Relaxed surfaces of Mg2TeS (I-42d)

Miller indices refer to the conventional cell with roughly a = 6.1 Å, c = 12.1 Å. A slab's termination, or an adsorbate's site, needn't be the most stable one. Unless it was free, the lattice is the bulk crystal's, which may come from another functional.

A (110) slab (12 Mg, 6 S and 6 Te atoms), relaxed in r2SCAN:
24
Lattice="7.3809 0 0 -2.383 6.9856 0 0 0 25.4291" pbc="T T F"
Te 1.393 6.96 7.073
S 6.158 3.508 7.352
Mg -0.983 5.829 7.675
Mg 4.041 2.57 7.889
Mg 0.092 2.79 9.248
S 2.447 3.527 9.476
Mg 2.316 6.027 9.533
Te 7.29 0.059 9.595
Mg 3.523 2.522 11.49
S 3.627 0.039 11.568
Te 6.125 3.533 11.615
Mg -1.105 6.3 11.91
Mg 2.585 6.3 13.519
Te 2.434 3.533 13.814
S 7.317 0.039 13.861
Mg -0.167 2.522 13.939
Te 3.6 0.059 15.834
Mg -1.375 6.027 15.896
S 6.137 3.527 15.953
Mg 3.782 2.79 16.181
Mg 0.351 2.57 17.54
Mg 2.707 5.829 17.754
S 2.468 3.508 18.077
Te -2.298 6.96 18.356

A (102) slab (20 Mg, 10 S and 10 Te atoms), relaxed in r2SCAN:
40
Lattice="6.0736 0 0 0 17.0789 0 0 0 23.229" pbc="T T F"
Te 6.053 12.712 6.962
Te 0.075 17.035 6.991
S 0.023 4.342 7.493
S 6.029 8.572 7.464
Mg 4.944 2.29 7.642
Mg 4.64 14.908 7.71
Mg 5.076 6.442 7.844
Mg 4.772 10.526 7.919
Mg 1.601 12.781 9.236
Mg 1.404 8.724 9.383
S 2.935 14.888 9.435
Mg 1.392 16.848 9.444
Te 2.948 2.076 9.487
Te 2.926 6.418 9.527
S 2.911 10.68 9.476
Mg 1.215 4.252 9.592
Mg 4.447 15.078 11.401
Te 5.978 12.744 11.471
S 6.005 17.022 11.487
Mg 4.739 2.085 11.615
Mg 4.151 10.624 11.615
S 6.005 4.226 11.742
Mg 4.447 6.17 11.828
Te 5.978 8.505 11.758
Mg 1.215 16.997 13.637
Te 2.948 2.094 13.742
Te 2.926 14.83 13.702
Mg 1.392 4.401 13.785
S 2.935 6.361 13.794
S 2.911 10.569 13.753
Mg 1.404 12.524 13.846
Mg 1.601 8.468 13.993
Mg 4.772 10.722 15.31
Mg 5.076 14.807 15.385
Mg 4.64 6.34 15.519
Mg 4.944 1.88 15.587
S 0.023 16.906 15.736
S 6.029 12.677 15.765
Te 0.075 4.213 16.238
Te 6.053 8.536 16.267

A (103) slab (32 Mg, 16 S and 16 Te atoms), relaxed in r2SCAN with the first 22 atoms held:
64
Lattice="11.325 0 0 3.2573 11.7024 0 0 0 27.6867" pbc="T T F"
S 12.026 2.957 11.755
S 13.655 8.808 11.755
Mg 3.054 3.605 12.173
Mg 4.683 9.456 12.173
S 4.735 1.834 12.59
S 6.363 7.686 12.59
Mg 6.947 2.795 13.153
Mg 8.576 8.646 13.153
Te 8.769 0.712 13.426
Te 10.397 6.563 13.426
Mg 11.263 1.867 13.843
Mg 12.892 7.718 13.843
Te 3.106 5.44 14.261
Te 4.735 11.291 14.261
Mg 4.113 0.431 14.534
Mg 5.742 6.282 14.534
S 7.14 4.317 15.097
S 8.769 10.168 15.097
Mg 9.494 4.965 15.514
Mg 11.122 10.816 15.514
S 11.174 3.194 15.932
S 12.803 9.046 15.932
Te 1.135 2.216 7.199
Te 3.072 8.678 7.238
Mg 3.286 11.341 7.735
Mg 3.599 2.912 8.217
Mg 5.538 8.868 8.313
S 5.487 1.473 8.446
S 7.214 7.256 8.514
Mg 7.672 1.989 9.183
S 11.269 6.342 9.244
S 9.584 0.482 9.292
Mg 9.399 7.766 9.259
Mg 2.074 7.404 9.625
Mg 11.683 1.694 9.78
Te 3.808 5.133 9.921
Te 5.433 11.074 10.031
Mg 4.75 0.446 10.499
Mg 6.361 6.204 10.512
Te 8.073 4.059 10.917
Te 9.629 9.954 10.907
Mg 10.74 5.005 11.153
Mg 12.288 10.754 11.217
Mg 2.014 4.295 16.549
Mg 3.65 9.99 16.455
Te 3.83 2.122 16.763
Te 5.491 7.922 16.782
Mg 6.378 3.141 17.184
Mg 8.036 8.896 17.178
Te 8.016 0.884 17.657
Te 9.671 6.664 17.771
Mg 10.759 1.935 17.892
Mg 12.33 7.705 18.075
Mg 3.002 0.132 18.427
S 3.864 11.519 18.363
S 2.3 5.703 18.464
Mg 4.65 5.942 18.499
S 6.311 4.403 19.223
S 7.804 10.234 19.191
Mg 10.078 10.753 19.391
Mg 8.659 4.657 19.461
Mg 10.018 0.013 19.958
Te 10.41 2.785 20.478
Te 12.095 9.321 20.46

A (101) slab (24 Mg, 12 S and 12 Te atoms), relaxed in r2SCAN with the first 22 atoms held:
48
Lattice="7.3809 0 0 -2.383 11.0715 0 0 0 30.5787" pbc="T T F"
Mg 0.079 1.63 11.667
Mg 2.578 7.166 11.667
Te 4.882 1.128 12.58
Te 0 6.664 12.58
Mg 3.77 3.585 13.257
Mg -1.112 9.121 13.257
Te 1.192 2.794 13.934
Te 3.69 8.33 13.934
Mg -0.137 5.06 14.847
Mg 2.362 10.596 14.847
S 4.882 4.46 15.289
S 0 9.996 15.289
Mg 1.054 0.901 15.967
Mg 3.553 6.437 15.967
S 6.073 0.59 16.644
S 1.192 6.126 16.644
Mg 4.961 2.758 17.087
Mg 0.079 8.294 17.087
Te 2.383 2.256 17.999
Te 4.882 7.792 17.999
Mg 1.271 4.713 18.677
Mg 3.77 10.249 18.677
Te -1.817 10.726 7.131
Te 3.956 1.627 8.305
Mg 6.7 1.755 8.268
Te 5.778 6.895 8.291
Mg 0.139 8.962 8.31
Mg 4.545 9.263 9.226
Mg 2.676 3.543 9.704
S 2.161 8.878 9.81
S 0.249 3.323 9.891
Mg 6.149 5.331 10.465
Mg 1.11 11.012 10.537
S -1.276 10.478 11.145
S 3.773 5.016 11.258
Te 1.199 9.408 19.425
Te 6.162 3.653 19.454
Mg 5.048 6.129 20.171
Mg 2 0.508 20.298
S 2.636 5.498 20.547
Mg 3.671 3.306 20.695
S 4.746 10.859 20.825
Mg 1.302 7.388 21.577
Mg 2.494 10.901 21.917
S -1.033 6.956 21.986
S 3.208 1.505 22.097
Mg 4.968 8.828 22.242
Te 2.624 8.758 23.588
